Relaxed surfaces of ScAl5Ti2 (P4/mmm)

Miller indices refer to the conventional cell with roughly a = 4.0 Å, c = 8.3 Å. A slab's termination, or an adsorbate's site, needn't be the most stable one. Unless it was free, the lattice is the bulk crystal's, which may come from another functional.

A (001) slab (10 Al, 2 Sc and 4 Ti atoms), relaxed in PBEsol with the first 8 atoms held:
16
Lattice="3.9783 0 0 0 3.9783 0 0 0 29.3928" pbc="T T F"
Al 1.989 0 11.449
Al 0 1.989 11.449
Sc 0 0 13.614
Al 1.989 1.989 13.614
Al 1.989 0 15.779
Al 0 1.989 15.779
Ti 0 0 17.778
Ti 1.989 1.989 17.778
Al 1.989 0 7.554
Al 0 1.989 7.554
Ti 1.989 1.989 9.37
Ti 0 0 9.469
Al 1.989 0 19.771
Al 0 1.989 19.771
Al 1.989 1.989 21.702
Sc 0 0 21.989

A (112) slab (25 Al, 5 Sc and 10 Ti atoms), relaxed in PBEsol:
40
Lattice="5.6261 0 0 0 10.0509 0 0 0 24.3166" pbc="T T F"
Al 1.389 4.247 7.431
Al 4.238 4.247 7.431
Ti 0 1.778 7.527
Sc 0 6.882 7.477
Al 2.813 7.136 7.538
Al 1.409 9.489 7.511
Al 4.217 9.489 7.511
Ti 2.813 1.915 7.688
Ti 2.813 0.279 9.836
Al 1.392 2.749 9.818
Al 4.234 2.749 9.818
Al 0 5.331 9.816
Sc 2.813 5.313 9.787
Ti 0 0.331 9.902
Al 1.396 7.907 9.858
Al 4.23 7.907 9.858
Al 1.406 1.172 12.15
Al 4.22 1.172 12.15
Sc 0 3.752 12.158
Al 2.813 3.752 12.158
Al 1.406 6.333 12.166
Al 4.22 6.333 12.166
Ti 0 8.778 12.158
Ti 2.813 8.778 12.158
Ti 0 7.173 14.415
Al 0 2.173 14.5
Sc 2.813 2.192 14.529
Al 1.392 4.756 14.498
Al 4.234 4.756 14.498
Ti 2.813 7.226 14.481
Al 1.396 9.649 14.459
Al 4.23 9.649 14.459
Ti 2.813 5.59 16.629
Al 2.813 0.369 16.778
Sc 0 0.622 16.84
Ti 0 5.726 16.789
Al 1.409 8.066 16.805
Al 4.217 8.066 16.805
Al 1.389 3.258 16.885
Al 4.238 3.258 16.885

A (100) slab (15 Al, 3 Sc and 6 Ti atoms), relaxed in PBEsol with the first 8 atoms held:
24
Lattice="3.9783 0 0 0 8.3288 0 0 0 24.8457" pbc="T T F"
Sc 0 0 11.428
Al 1.989 2.165 11.428
Ti 0 4.164 11.428
Al 1.989 6.164 11.428
Al 1.989 0 13.417
Al 0 2.165 13.417
Ti 1.989 4.164 13.417
Al 0 6.164 13.417
Sc 0 0 7.351
Al 1.989 2.183 7.49
Al 1.989 6.146 7.49
Ti 0 4.164 7.586
Al 1.989 0 9.392
Al 0 2.138 9.42
Al 0 6.191 9.42
Ti 1.989 4.164 9.452
Sc 0 0 15.356
Al 1.989 2.161 15.439
Al 1.989 6.168 15.439
Ti 0 4.164 15.474
Al 1.989 0 17.392
Al 0 2.114 17.426
Al 0 6.215 17.426
Ti 1.989 4.164 17.458

A (113) slab (60 Al, 12 Sc and 24 Ti atoms), relaxed in PBEsol:
96
Lattice="5.6261 0 0 0 23.714 0 0 0 26.756" pbc="T T F"
Sc 2.813 21.719 7.509
Al 0 22.139 7.646
Al 1.438 0.63 7.934
Al 4.188 0.63 7.934
Al 1.389 12.542 8.09
Al 4.237 12.542 8.09
Ti 2.813 2.902 8.439
Ti 0 14.791 8.462
Ti 0 2.983 8.626
Ti 2.813 14.849 8.66
Al 1.421 5.315 8.833
Al 4.205 5.315 8.833
Al 1.406 17.194 8.841
Al 4.22 17.194 8.841
Sc 2.813 7.862 9.413
Al 2.813 19.67 9.425
Sc 0 19.751 9.352
Al 0 8.1 9.474
Al 1.39 10.4 9.942
Al 4.236 10.4 9.942
Al 1.438 22.235 10.003
Al 4.189 22.235 10.003
Ti 0 0.9 10.379
Ti 2.813 12.719 10.419
Ti 2.813 0.966 10.489
Ti 0 12.815 10.515
Al 1.42 3.346 10.873
Al 4.206 3.346 10.873
Al 1.399 15.2 10.912
Al 4.227 15.2 10.912
Sc 0 5.879 11.346
Al 2.813 5.866 11.382
Al 0 17.733 11.39
Sc 2.813 17.689 11.432
Al 1.414 8.378 11.939
Al 4.212 8.378 11.939
Al 1.408 20.227 11.936
Al 4.218 20.227 11.936
Ti 0 10.76 12.369
Ti 2.813 10.78 12.412
Ti 0 22.632 12.394
Ti 2.813 22.638 12.394
Al 1.408 1.324 12.839
Al 4.218 1.324 12.839
Al 1.412 13.176 12.871
Al 4.214 13.176 12.871
Sc 2.813 3.845 13.365
Al 0 3.87 13.354
Sc 0 15.708 13.391
Al 2.813 15.683 13.402
Al 1.401 6.377 13.885
Al 4.225 6.377 13.885
Al 1.405 18.229 13.917
Al 4.221 18.229 13.917
Ti 0 8.773 14.344
Ti 2.813 8.793 14.387
Ti 0 20.629 14.362
Ti 2.813 20.636 14.362
Al 1.399 11.175 14.817
Al 4.227 11.175 14.817
Al 1.405 23.041 14.82
Al 4.221 23.041 14.82
Sc 0 1.865 15.323
Al 2.813 1.82 15.366
Al 0 13.687 15.374
Sc 2.813 13.674 15.41
Al 1.414 4.353 15.844
Al 4.212 4.353 15.844
Al 1.393 16.207 15.883
Al 4.233 16.207 15.883
Ti 2.813 6.739 16.241
Ti 0 6.834 16.337
Ti 0 18.587 16.267
Ti 2.813 18.653 16.377
Al 1.423 9.153 16.814
Al 4.203 9.153 16.814
Al 1.376 21.033 16.753
Al 4.251 21.033 16.753
Al 2.813 11.453 17.282
Sc 0 11.691 17.343
Al 0 23.597 17.331
Sc 2.813 23.516 17.404
Al 1.407 2.36 17.915
Al 4.219 2.36 17.915
Al 1.392 14.238 17.923
Al 4.234 14.238 17.923
Ti 0 4.704 18.096
Ti 2.813 16.57 18.129
Ti 2.813 4.762 18.294
Ti 0 16.651 18.317
Al 1.424 7.011 18.666
Al 4.202 7.011 18.666
Al 1.375 18.924 18.822
Al 4.251 18.924 18.822
Al 2.813 21.128 19.11
Sc 0 21.548 19.247

A (001) slab (40 Al, 8 Sc and 16 Ti atoms), relaxed in PBEsol:
64
Lattice="5.6261 0 0 0 11.2523 0 0 0 31.5575" pbc="T T F"
Sc 0 0.19 7.492
Sc 2.813 2.624 7.492
Al 0 2.996 7.799
Al 2.813 11.069 7.799
Al 1.433 4.256 9.608
Al 4.193 4.256 9.608
Al 1.38 9.809 9.608
Al 4.246 9.809 9.608
Al 1.407 1.407 9.683
Al 4.22 1.407 9.683
Al 1.407 7.033 9.791
Al 4.22 7.033 9.791
Ti 0 2.84 11.596
Ti 2.813 5.601 11.574
Ti 0 8.464 11.574
Ti 2.813 11.225 11.596
Ti 0 0.01 11.663
Ti 2.813 2.803 11.663
Ti 0 5.605 11.671
Ti 2.813 8.461 11.671
Al 1.407 1.407 13.634
Al 4.22 1.407 13.634
Al 1.41 4.216 13.634
Al 4.217 4.216 13.634
Al 1.407 7.033 13.628
Al 4.22 7.033 13.628
Al 1.404 9.85 13.634
Al 4.223 9.85 13.634
Sc 0 -0.001 15.78
Al 2.813 0.003 15.778
Al 0 2.81 15.778
Sc 2.813 2.814 15.78
Sc 0 5.625 15.777
Al 2.813 5.629 15.779
Al 0 8.436 15.779
Sc 2.813 8.44 15.777
Al 1.407 1.407 17.93
Al 4.22 1.407 17.93
Al 1.404 4.224 17.924
Al 4.223 4.224 17.924
Al 1.407 7.033 17.923
Al 4.22 7.033 17.923
Al 1.41 9.842 17.924
Al 4.217 9.842 17.924
Ti 2.813 2.835 19.886
Ti 0 5.636 19.895
Ti 2.813 8.429 19.895
Ti 0 11.231 19.886
Ti 0 2.838 19.984
Ti 2.813 5.599 19.962
Ti 0 8.467 19.962
Ti 2.813 11.227 19.984
Al 1.407 1.407 21.767
Al 4.22 1.407 21.767
Al 1.38 4.183 21.95
Al 4.246 4.183 21.95
Al 1.407 7.033 21.875
Al 4.22 7.033 21.875
Al 1.433 9.882 21.95
Al 4.193 9.882 21.95
Al 2.813 5.443 23.759
Al 0 8.622 23.759
Sc 0 5.816 24.065
Sc 2.813 8.25 24.065
